Relaxed structures from a DFT study of As substituting for Si at the Σ3 (112)[1-10] symmetric tilt grain boundary in fluorite CoSi2

They can include metastable forms and reference structures, such as a clean host or a free molecule. Learned potentials proposed many of the starting structures, and made any amorphous part.

A periodic cell (AsCo66Si131), relaxed in r2SCAN with the first 27 atoms held:
198
Lattice="11.276 0 0 0 9.2068 0 0 0 24.1439" pbc="T T T"
Si 0.94 2.665 0.966
Si 4.698 2.665 0.966
Si 8.457 2.665 0.966
Co 0.94 4.941 1.145
Co 4.698 4.941 1.145
Co 8.457 4.941 1.145
Si 0.94 7.253 1.174
Si 4.698 7.253 1.174
Si 8.457 7.253 1.174
Si 0.94 2.049 22.768
Si 4.698 2.049 22.768
Si 8.457 2.049 22.768
Si 0.94 6.707 22.861
Si 4.698 6.707 22.861
Si 8.457 6.707 22.861
Co 0.94 4.336 22.952
Co 4.698 4.336 22.952
Co 8.457 4.336 22.952
Si 2.819 5.311 23.992
Si 6.578 5.311 23.992
Si 10.336 5.311 23.992
Co 2.819 7.699 24.004
Co 6.578 7.699 24.004
Co 10.336 7.699 24.004
Si 2.819 0.884 24.141
Si 6.578 0.884 24.141
Si 10.336 0.884 24.141
Co 2.819 1.848 1.998
Co 6.578 1.849 1.998
Co 10.336 1.848 1.997
Si 2.819 8.719 2.093
Si 6.577 8.72 2.092
Si 10.335 8.719 2.093
Si 2.82 4.171 2.204
Si 6.578 4.173 2.207
Si 10.336 4.171 2.204
Si 0.939 1.122 3.18
Si 4.698 1.124 3.184
Si 8.455 1.124 3.184
Co 0.938 8.045 3.244
Co 4.698 8.047 3.245
Co 8.455 8.046 3.245
Si 0.939 5.708 3.266
Si 4.699 5.71 3.267
Si 8.455 5.71 3.267
Si 2.82 2.613 4.248
Si 6.577 2.615 4.248
Si 10.335 2.613 4.247
Co 2.821 4.928 4.342
Co 6.577 4.93 4.348
Co 10.334 4.928 4.342
Si 2.818 7.238 4.339
Si 6.576 7.24 4.345
Si 10.334 7.238 4.339
Co 0.94 1.861 5.339
Co 4.699 1.865 5.345
Co 8.456 1.865 5.345
Si 0.94 4.16 5.406
Si 4.699 4.167 5.418
Si 8.457 4.167 5.418
Si 0.939 8.764 5.414
Si 4.7 8.766 5.416
Si 8.455 8.766 5.416
Si 2.818 1.09 6.43
Si 6.577 1.094 6.435
Si 10.336 1.09 6.429
Si 2.821 5.694 6.504
Si 6.576 5.695 6.513
Si 10.332 5.694 6.504
Co 2.821 7.994 6.509
Co 6.577 7.998 6.517
Co 10.332 7.994 6.509
Si 0.936 2.62 7.519
Si 4.695 2.628 7.523
Si 8.454 2.629 7.523
Co 0.939 4.927 7.582
Co 4.695 4.933 7.605
Co 8.458 4.934 7.605
Si 0.938 7.228 7.584
Si 4.697 7.227 7.603
Si 8.455 7.227 7.603
Co 2.816 1.843 8.6
Co 10.334 1.844 8.599
Co 6.575 1.856 8.606
Si 2.815 8.746 8.649
Si 10.333 8.746 8.649
Si 2.814 4.142 8.659
Si 10.339 4.142 8.659
Si 6.576 4.151 8.672
Si 6.574 8.75 8.654
Si 4.705 1.073 9.639
Si 8.446 1.073 9.637
Si 0.937 1.075 9.662
Si 0.936 5.645 9.713
Si 4.696 5.609 9.767
Si 8.453 5.609 9.767
Co 0.935 7.996 9.81
Co 4.694 8 9.83
Co 8.452 8.001 9.831
Si 2.81 7.144 10.705
Si 6.573 7.135 10.696
Si 10.336 7.144 10.705
Si 2.865 2.437 10.751
Si 10.284 2.437 10.75
Si 6.575 2.49 10.778
Co 2.822 4.845 10.863
Co 10.325 4.845 10.863
Co 6.574 4.851 10.89
Co 4.718 1.5 11.931
Co 8.433 1.498 11.93
Co 0.936 1.559 11.947
As 0.936 3.915 11.94
Si 4.674 3.88 11.95
Si 8.476 3.879 11.951
Si 0.937 8.379 12.038
Si 4.7 8.329 12.061
Si 8.448 8.327 12.062
Si 6.573 6.564 13.047
Si 2.822 6.61 13.064
Si 10.325 6.61 13.064
Si 2.853 2.003 13.249
Si 10.295 2.003 13.249
Co 6.575 4.289 13.224
Si 6.575 1.982 13.254
Co 2.819 4.345 13.274
Co 10.333 4.345 13.274
Co 0.936 7.417 14.07
Co 4.704 7.388 14.084
Co 8.443 7.387 14.084
Si 0.936 0.543 14.155
Si 4.7 0.511 14.164
Si 8.449 0.51 14.164
Si 4.706 5.061 14.297
Si 8.445 5.061 14.297
Si 0.938 5.108 14.352
Co 2.82 1.191 15.318
Co 6.575 1.182 15.326
Co 10.328 1.191 15.318
Si 6.575 3.516 15.348
Si 2.821 8.115 15.273
Si 6.574 8.105 15.28
Si 10.327 8.115 15.273
Si 2.813 3.524 15.364
Si 10.336 3.524 15.364
Si 0.937 6.625 16.345
Si 4.697 6.607 16.334
Si 8.452 6.607 16.334
Si 0.936 1.986 16.426
Si 4.699 1.983 16.428
Si 8.451 1.983 16.428
Co 4.699 4.292 16.433
Co 8.451 4.292 16.434
Co 0.937 4.301 16.454
Co 6.575 7.347 17.437
Co 2.819 7.353 17.432
Co 10.332 7.353 17.432
Si 2.818 0.45 17.489
Si 6.576 0.444 17.494
Si 10.334 0.45 17.489
Si 6.575 5.047 17.507
Si 2.824 5.051 17.511
Si 10.327 5.051 17.511
Si 0.938 8.116 18.525
Si 4.696 8.114 18.525
Si 8.455 8.114 18.525
Co 0.937 1.208 18.593
Co 4.696 1.208 18.595
Co 8.455 1.208 18.595
Si 0.938 3.507 18.598
Si 4.697 3.507 18.59
Si 8.455 3.507 18.59
Si 2.82 6.567 19.607
Si 6.577 6.565 19.609
Si 10.335 6.568 19.607
Si 2.817 1.968 19.685
Si 6.575 1.968 19.686
Si 10.334 1.968 19.685
Co 2.819 4.26 19.683
Co 6.576 4.259 19.681
Co 10.333 4.26 19.683
Si 0.94 0.436 20.729
Si 4.699 0.436 20.729
Si 8.458 0.436 20.729
Si 0.939 5.044 20.745
Si 4.698 5.043 20.745
Si 8.455 5.043 20.745
Co 0.941 7.335 20.69
Co 4.699 7.335 20.691
Co 8.458 7.335 20.692
Si 2.82 8.107 21.721
Si 6.579 8.107 21.721
Si 10.338 8.107 21.721
Si 2.82 3.575 21.839
Si 6.578 3.575 21.838
Si 10.337 3.575 21.839
Co 2.819 1.178 21.91
Co 6.578 1.178 21.91
Co 10.337 1.178 21.91

A periodic cell (AsCo66Si131), relaxed in r2SCAN with the first 27 atoms held:
198
Lattice="11.276 0 0 0 9.2068 0 0 0 24.1439" pbc="T T T"
Si 0.94 2.665 0.966
Si 4.698 2.665 0.966
Si 8.457 2.665 0.966
Co 0.94 4.941 1.145
Co 4.698 4.941 1.145
Co 8.457 4.941 1.145
Si 0.94 7.253 1.174
Si 4.698 7.253 1.174
Si 8.457 7.253 1.174
Si 0.94 2.049 22.768
Si 4.698 2.049 22.768
Si 8.457 2.049 22.768
Si 0.94 6.707 22.861
Si 4.698 6.707 22.861
Si 8.457 6.707 22.861
Co 0.94 4.336 22.952
Co 4.698 4.336 22.952
Co 8.457 4.336 22.952
Si 2.819 5.311 23.992
Si 6.578 5.311 23.992
Si 10.336 5.311 23.992
Co 2.819 7.699 24.004
Co 6.578 7.699 24.004
Co 10.336 7.699 24.004
Si 2.819 0.884 24.141
Si 6.578 0.884 24.141
Si 10.336 0.884 24.141
Co 2.819 1.85 2
Co 10.336 1.85 2
Co 6.578 1.85 2
Si 2.818 8.721 2.093
Si 6.577 8.722 2.092
Si 10.335 8.721 2.092
Si 2.819 4.173 2.206
Si 6.578 4.174 2.207
Si 10.336 4.173 2.206
Si 0.939 1.127 3.189
Si 4.697 1.128 3.189
Si 8.456 1.128 3.189
Co 0.938 8.049 3.245
Co 4.697 8.05 3.245
Co 8.455 8.049 3.245
Si 0.939 5.712 3.267
Si 4.698 5.713 3.267
Si 8.456 5.713 3.267
Si 2.818 2.619 4.251
Si 6.577 2.619 4.251
Si 10.336 2.619 4.251
Co 2.819 4.934 4.345
Co 6.577 4.934 4.346
Co 10.335 4.934 4.344
Si 2.818 7.244 4.341
Si 6.576 7.245 4.344
Si 10.334 7.244 4.341
Co 0.94 1.871 5.351
Co 4.698 1.874 5.351
Co 8.457 1.874 5.352
Si 0.939 4.171 5.415
Si 4.698 4.175 5.42
Si 8.457 4.175 5.419
Si 0.939 8.774 5.415
Si 4.7 8.776 5.414
Si 8.454 8.776 5.414
Si 2.819 1.103 6.442
Si 6.577 1.105 6.442
Si 10.335 1.103 6.442
Si 2.817 5.704 6.508
Si 6.576 5.706 6.509
Si 10.335 5.704 6.508
Co 2.821 8.007 6.509
Co 6.576 8.008 6.514
Co 10.331 8.007 6.508
Si 0.936 2.631 7.532
Si 4.693 2.639 7.531
Si 8.455 2.639 7.53
Co 0.938 4.932 7.596
Co 4.697 4.946 7.602
Co 8.456 4.946 7.602
Si 0.938 7.228 7.576
Si 4.698 7.24 7.601
Si 8.454 7.24 7.601
Co 2.818 1.864 8.62
Co 6.575 1.869 8.615
Co 10.332 1.864 8.62
Si 2.818 8.763 8.647
Si 10.329 8.763 8.647
Si 2.818 4.16 8.669
Si 6.576 4.16 8.666
Si 10.335 4.16 8.669
Si 6.574 8.768 8.652
Si 0.937 1.088 9.651
Si 4.698 1.096 9.653
Si 8.452 1.096 9.653
Si 0.936 5.605 9.758
Si 4.702 5.621 9.761
Si 8.447 5.621 9.761
Co 0.934 7.968 9.764
Co 4.697 8.02 9.829
Co 8.448 8.021 9.829
Si 2.832 7.132 10.675
Si 6.573 7.149 10.696
Si 10.315 7.133 10.675
Si 2.818 2.495 10.791
Si 6.575 2.493 10.786
Si 10.331 2.496 10.791
Co 2.819 4.864 10.887
Co 6.574 4.859 10.882
Co 10.328 4.864 10.887
Co 4.7 1.514 11.941
Co 8.45 1.514 11.941
Si 0.936 3.916 11.921
Si 4.695 3.89 11.932
Si 8.453 3.89 11.932
Co 0.936 1.573 11.958
As 0.939 8.432 12.02
Si 4.692 8.336 12.058
Si 8.455 8.336 12.058
Si 2.841 6.525 13.049
Si 10.306 6.526 13.048
Si 6.573 6.555 13.04
Co 2.816 4.273 13.233
Co 6.575 4.283 13.228
Co 10.334 4.274 13.233
Si 2.833 1.974 13.261
Si 6.574 1.971 13.252
Si 10.314 1.974 13.262
Co 0.935 7.384 14.052
Co 4.695 7.372 14.07
Co 8.451 7.371 14.07
Si 0.936 0.538 14.247
Si 4.7 0.495 14.168
Si 8.448 0.495 14.168
Si 0.937 5.05 14.281
Si 4.697 5.041 14.288
Si 8.452 5.041 14.287
Co 2.827 1.169 15.333
Co 6.574 1.167 15.324
Co 10.321 1.169 15.333
Si 6.574 3.502 15.346
Si 2.82 8.09 15.262
Si 6.574 8.088 15.267
Si 10.328 8.09 15.262
Si 2.817 3.505 15.352
Si 10.332 3.506 15.352
Si 0.936 6.601 16.311
Si 4.697 6.593 16.326
Si 8.452 6.593 16.326
Si 0.936 1.977 16.434
Si 4.701 1.97 16.431
Si 8.447 1.969 16.431
Co 0.937 4.288 16.422
Co 4.697 4.279 16.426
Co 8.452 4.279 16.426
Co 2.814 7.337 17.419
Co 6.575 7.335 17.427
Co 10.335 7.337 17.419
Si 2.819 0.433 17.498
Si 6.576 0.432 17.492
Si 10.333 0.434 17.498
Si 2.817 5.036 17.5
Si 6.575 5.034 17.501
Si 10.333 5.036 17.5
Si 0.937 8.103 18.517
Si 4.694 8.101 18.517
Si 8.456 8.101 18.518
Co 0.937 1.2 18.595
Co 4.697 1.196 18.597
Co 8.453 1.197 18.597
Si 0.938 3.503 18.584
Si 4.697 3.498 18.586
Si 8.456 3.498 18.586
Si 2.818 6.559 19.599
Si 6.578 6.558 19.603
Si 10.337 6.559 19.599
Si 2.817 1.961 19.685
Si 6.575 1.96 19.686
Si 10.333 1.961 19.685
Co 2.818 4.252 19.677
Co 6.576 4.252 19.678
Co 10.335 4.252 19.677
Si 0.94 0.431 20.73
Si 4.699 0.429 20.731
Si 8.457 0.429 20.731
Si 0.938 5.038 20.74
Si 4.697 5.037 20.741
Si 8.456 5.037 20.741
Co 0.941 7.33 20.686
Co 4.699 7.329 20.687
Co 8.459 7.329 20.687
Si 2.82 8.102 21.718
Si 6.579 8.101 21.718
Si 10.338 8.102 21.718
Si 2.819 3.572 21.836
Si 6.578 3.572 21.837
Si 10.337 3.572 21.836
Co 2.82 1.174 21.911
Co 6.578 1.174 21.912
Co 10.337 1.174 21.911

A periodic cell (AsCo66Si131), relaxed in r2SCAN with the first 27 atoms held:
198
Lattice="11.276 0 0 0 9.2068 0 0 0 24.1439" pbc="T T T"
Si 0.94 2.665 0.966
Si 4.698 2.665 0.966
Si 8.457 2.665 0.966
Co 0.94 4.941 1.145
Co 4.698 4.941 1.145
Co 8.457 4.941 1.145
Si 0.94 7.253 1.174
Si 4.698 7.253 1.174
Si 8.457 7.253 1.174
Si 0.94 2.049 22.768
Si 4.698 2.049 22.768
Si 8.457 2.049 22.768
Si 0.94 6.707 22.861
Si 4.698 6.707 22.861
Si 8.457 6.707 22.861
Co 0.94 4.336 22.952
Co 4.698 4.336 22.952
Co 8.457 4.336 22.952
Si 2.819 5.311 23.992
Si 6.578 5.311 23.992
Si 10.336 5.311 23.992
Co 2.819 7.699 24.004
Co 6.578 7.699 24.004
Co 10.336 7.699 24.004
Si 2.819 0.884 24.141
Si 6.578 0.884 24.141
Si 10.336 0.884 24.141
Co 2.819 1.847 1.999
Co 6.578 1.849 1.999
Co 10.336 1.849 1.999
Si 2.818 8.719 2.092
Si 6.578 8.72 2.093
Si 10.335 8.72 2.093
Si 2.819 4.17 2.204
Si 6.578 4.172 2.205
Si 10.336 4.172 2.205
Si 0.938 1.124 3.187
Si 4.698 1.124 3.187
Si 8.456 1.125 3.189
Co 0.937 8.047 3.245
Co 4.698 8.046 3.245
Co 8.456 8.047 3.249
Si 0.939 5.709 3.266
Si 4.698 5.709 3.266
Si 8.456 5.711 3.266
Si 2.818 2.613 4.248
Si 6.577 2.615 4.251
Si 10.335 2.615 4.251
Co 2.818 4.926 4.34
Co 6.578 4.931 4.344
Co 10.335 4.931 4.344
Si 2.817 7.237 4.338
Si 6.576 7.241 4.346
Si 10.335 7.242 4.346
Co 0.939 1.865 5.35
Co 4.699 1.865 5.35
Co 8.457 1.867 5.352
Si 0.939 4.165 5.411
Si 4.699 4.165 5.41
Si 8.457 4.167 5.417
Si 0.938 8.767 5.416
Si 4.699 8.767 5.416
Si 8.456 8.767 5.422
Si 2.818 1.094 6.435
Si 6.577 1.095 6.442
Si 10.335 1.095 6.442
Si 2.817 5.693 6.501
Si 6.58 5.7 6.506
Si 10.331 5.7 6.506
Co 2.818 7.993 6.505
Co 6.573 8 6.521
Co 10.339 8 6.521
Si 0.936 2.627 7.529
Si 4.695 2.626 7.529
Si 8.453 2.628 7.532
Co 0.933 4.934 7.589
Co 4.702 4.934 7.589
Co 8.456 4.937 7.599
Si 0.941 7.228 7.604
Si 4.693 7.227 7.603
Si 8.455 7.234 7.604
Co 2.816 1.85 8.613
Co 6.572 1.852 8.619
Co 10.336 1.852 8.618
Si 2.818 4.141 8.637
Si 2.815 8.774 8.615
Si 6.583 4.145 8.662
Si 10.328 4.145 8.662
Si 6.567 8.752 8.662
Si 10.339 8.752 8.662
Si 0.937 1.083 9.665
Si 4.696 1.082 9.667
Si 8.454 1.087 9.65
Si 0.907 5.576 9.745
Si 4.724 5.575 9.744
Si 8.453 5.614 9.757
Co 0.941 8.002 9.836
Co 4.687 8 9.835
Co 8.452 8.01 9.832
Si 6.578 7.139 10.696
Si 10.326 7.139 10.696
Si 2.816 2.471 10.784
Si 6.577 2.49 10.785
Si 10.331 2.49 10.785
Co 2.815 4.794 10.827
As 2.814 7.14 10.815
Co 6.585 4.855 10.88
Co 10.321 4.855 10.88
Co 8.455 1.504 11.937
Si 0.948 3.902 11.93
Si 4.684 3.905 11.929
Si 8.454 3.877 11.944
Co 0.918 1.528 11.952
Co 4.714 1.53 11.953
Si 8.452 8.328 12.065
Si 0.786 8.397 12.079
Si 4.844 8.4 12.079
Si 6.579 6.567 13.055
Si 10.326 6.567 13.055
Si 2.815 1.996 13.248
Co 2.818 4.325 13.237
Co 6.573 4.296 13.228
Co 10.338 4.296 13.228
Si 2.815 6.576 13.185
Si 6.589 1.986 13.257
Si 10.319 1.985 13.257
Co 0.923 7.406 14.079
Co 4.707 7.407 14.078
Co 8.453 7.375 14.083
Si 0.938 0.529 14.184
Si 4.694 0.53 14.184
Si 8.454 0.503 14.168
Si 8.455 5.049 14.29
Si 0.93 5.065 14.287
Si 4.704 5.066 14.287
Co 2.816 1.193 15.328
Co 6.58 1.185 15.329
Co 10.328 1.185 15.329
Si 2.817 3.523 15.348
Si 6.577 3.519 15.349
Si 10.332 3.518 15.349
Si 2.816 8.122 15.277
Si 6.584 8.107 15.281
Si 10.324 8.107 15.281
Si 0.932 6.612 16.332
Si 4.7 6.612 16.332
Si 8.454 6.603 16.333
Si 0.934 1.986 16.429
Si 4.699 1.987 16.429
Si 8.454 1.983 16.432
Co 0.936 4.297 16.425
Co 4.697 4.297 16.425
Co 8.455 4.291 16.429
Co 6.578 7.347 17.437
Co 10.332 7.347 17.437
Co 2.817 7.35 17.427
Si 2.817 0.449 17.494
Si 6.577 0.444 17.495
Si 10.334 0.445 17.495
Si 2.817 5.048 17.5
Si 6.577 5.046 17.503
Si 10.334 5.046 17.503
Si 0.938 8.113 18.522
Si 4.696 8.113 18.522
Si 8.455 8.113 18.526
Co 0.937 1.208 18.595
Co 4.696 1.208 18.595
Co 8.455 1.207 18.598
Si 0.939 3.51 18.584
Si 4.697 3.51 18.584
Si 8.456 3.507 18.587
Si 2.819 6.567 19.603
Si 6.578 6.564 19.608
Si 10.336 6.564 19.608
Si 2.817 1.969 19.684
Si 6.575 1.968 19.686
Si 10.334 1.968 19.686
Co 2.818 4.261 19.676
Co 6.576 4.258 19.679
Co 10.336 4.258 19.679
Si 0.941 0.435 20.729
Si 4.699 0.435 20.729
Si 8.457 0.434 20.731
Si 0.939 5.042 20.742
Si 4.697 5.042 20.742
Si 8.456 5.042 20.743
Co 0.941 7.335 20.689
Co 4.699 7.335 20.689
Co 8.458 7.334 20.692
Si 2.821 8.106 21.72
Si 6.579 8.106 21.721
Si 10.339 8.106 21.721
Si 2.819 3.576 21.835
Si 6.578 3.575 21.837
Si 10.337 3.575 21.837
Co 2.819 1.178 21.91
Co 6.578 1.177 21.911
Co 10.337 1.177 21.91

A periodic cell (AsCo66Si131), relaxed in r2SCAN with the first 27 atoms held:
198
Lattice="11.276 0 0 0 9.2068 0 0 0 24.1439" pbc="T T T"
Si 0.94 2.665 0.966
Si 4.698 2.665 0.966
Si 8.457 2.665 0.966
Co 0.94 4.941 1.145
Co 4.698 4.941 1.145
Co 8.457 4.941 1.145
Si 0.94 7.253 1.174
Si 4.698 7.253 1.174
Si 8.457 7.253 1.174
Si 0.94 2.049 22.768
Si 4.698 2.049 22.768
Si 8.457 2.049 22.768
Si 0.94 6.707 22.861
Si 4.698 6.707 22.861
Si 8.457 6.707 22.861
Co 0.94 4.336 22.952
Co 4.698 4.336 22.952
Co 8.457 4.336 22.952
Si 2.819 5.311 23.992
Si 6.578 5.311 23.992
Si 10.336 5.311 23.992
Co 2.819 7.699 24.004
Co 6.578 7.699 24.004
Co 10.336 7.699 24.004
Si 2.819 0.884 24.141
Si 6.578 0.884 24.141
Si 10.336 0.884 24.141
Co 2.819 1.851 1.999
Co 6.577 1.851 1.999
Co 10.336 1.851 1.999
Si 2.818 8.722 2.092
Si 6.577 8.722 2.091
Si 10.335 8.722 2.092
Si 2.819 4.175 2.207
Si 6.578 4.175 2.206
Si 10.337 4.175 2.206
Si 0.939 1.129 3.188
Si 4.697 1.129 3.187
Si 8.456 1.13 3.187
Co 0.938 8.051 3.245
Co 4.697 8.051 3.244
Co 8.455 8.051 3.244
Si 0.939 5.715 3.266
Si 4.697 5.715 3.266
Si 8.456 5.715 3.266
Si 2.818 2.623 4.249
Si 6.577 2.623 4.249
Si 10.336 2.623 4.249
Co 2.818 4.937 4.344
Co 6.577 4.937 4.344
Co 10.336 4.937 4.345
Si 2.817 7.247 4.341
Si 6.576 7.248 4.343
Si 10.334 7.247 4.341
Co 0.939 1.877 5.348
Co 4.698 1.878 5.348
Co 8.457 1.878 5.348
Si 0.939 4.178 5.418
Si 4.698 4.18 5.418
Si 8.457 4.18 5.419
Si 0.939 8.779 5.413
Si 4.698 8.78 5.413
Si 8.456 8.78 5.413
Si 2.818 1.108 6.437
Si 6.577 1.11 6.436
Si 10.336 1.108 6.437
Si 2.817 5.71 6.507
Si 6.576 5.712 6.506
Si 10.334 5.71 6.507
Co 2.82 8.011 6.509
Co 6.577 8.013 6.511
Co 10.333 8.011 6.509
Si 0.936 2.643 7.528
Si 4.692 2.649 7.523
Si 8.456 2.649 7.523
Co 0.938 4.949 7.6
Co 4.697 4.954 7.601
Co 8.454 4.955 7.601
Si 0.938 7.243 7.588
Si 4.697 7.247 7.599
Si 8.454 7.247 7.599
Co 2.814 1.871 8.61
Co 6.574 1.881 8.606
Co 10.335 1.871 8.61
Si 2.815 8.773 8.644
Si 6.573 8.777 8.645
Si 10.332 8.774 8.644
Si 2.819 4.167 8.664
Si 6.576 4.171 8.668
Si 10.333 4.167 8.664
Si 4.699 1.104 9.635
Si 8.45 1.104 9.634
Si 0.937 1.093 9.659
Si 0.935 5.628 9.757
Si 4.7 5.63 9.76
Si 8.447 5.63 9.761
Co 0.934 8.012 9.809
Co 4.699 8.031 9.824
Co 8.446 8.032 9.825
Si 2.817 7.16 10.668
Si 6.573 7.153 10.692
Si 10.329 7.16 10.669
Si 2.824 2.491 10.775
Si 6.574 2.498 10.782
Si 10.325 2.491 10.775
Co 2.822 4.869 10.88
Co 6.573 4.866 10.887
Co 10.324 4.869 10.881
Si 0.936 3.906 11.84
Co 4.703 1.499 11.923
Co 8.446 1.498 11.923
Co 0.936 1.556 11.948
Si 4.681 3.876 11.945
Si 8.467 3.875 11.946
Si 0.936 8.363 12.034
Si 4.697 8.323 12.058
Si 8.45 8.322 12.059
Si 6.572 6.543 13.032
Si 2.847 6.595 12.995
Si 10.298 6.594 12.996
Si 2.835 1.976 13.243
Si 6.574 1.961 13.243
Si 10.312 1.976 13.243
Co 2.815 4.296 13.244
Co 6.575 4.269 13.217
Co 10.335 4.296 13.245
Co 0.935 7.38 14.044
Co 4.7 7.359 14.072
Co 8.446 7.359 14.072
Si 0.936 0.501 14.156
Si 4.699 0.488 14.156
Si 8.449 0.488 14.156
Si 4.703 5.035 14.289
Si 8.446 5.035 14.289
As 0.937 5.054 14.303
Co 2.819 1.153 15.313
Co 6.574 1.158 15.316
Co 10.329 1.152 15.313
Si 6.574 3.493 15.34
Si 2.819 8.079 15.261
Si 6.574 8.081 15.268
Si 10.329 8.079 15.261
Si 2.855 3.462 15.371
Si 10.294 3.462 15.37
Si 4.7 6.587 16.328
Si 8.449 6.587 16.328
Si 0.936 1.954 16.42
Si 4.703 1.954 16.425
Si 8.445 1.954 16.425
Co 0.936 4.268 16.439
Co 4.702 4.272 16.428
Co 8.447 4.271 16.428
Si 0.936 6.621 16.373
Co 2.82 7.331 17.426
Co 6.575 7.332 17.43
Co 10.33 7.331 17.426
Si 2.819 0.429 17.489
Si 6.576 0.426 17.49
Si 10.333 0.429 17.489
Si 2.822 5.027 17.505
Si 6.575 5.031 17.504
Si 10.327 5.027 17.505
Si 0.937 8.104 18.526
Si 4.697 8.099 18.52
Si 8.453 8.098 18.52
Co 0.937 1.194 18.589
Co 4.696 1.193 18.593
Co 8.454 1.193 18.593
Si 0.938 3.494 18.586
Si 4.699 3.493 18.588
Si 8.454 3.493 18.588
Si 2.82 6.555 19.605
Si 6.578 6.554 19.605
Si 10.335 6.555 19.605
Si 2.816 1.957 19.681
Si 6.575 1.956 19.684
Si 10.334 1.957 19.682
Co 2.819 4.249 19.678
Co 6.576 4.248 19.68
Co 10.334 4.249 19.678
Si 0.94 0.43 20.729
Si 4.699 0.428 20.73
Si 8.458 0.428 20.73
Si 0.938 5.035 20.741
Si 4.697 5.035 20.742
Si 8.456 5.035 20.742
Co 0.941 7.327 20.688
Co 4.699 7.328 20.689
Co 8.458 7.328 20.689
Si 2.82 8.102 21.719
Si 6.579 8.101 21.718
Si 10.338 8.102 21.719
Si 2.82 3.571 21.837
Si 6.578 3.571 21.838
Si 10.337 3.571 21.837
Co 2.819 1.174 21.91
Co 6.578 1.173 21.911
Co 10.337 1.174 21.91
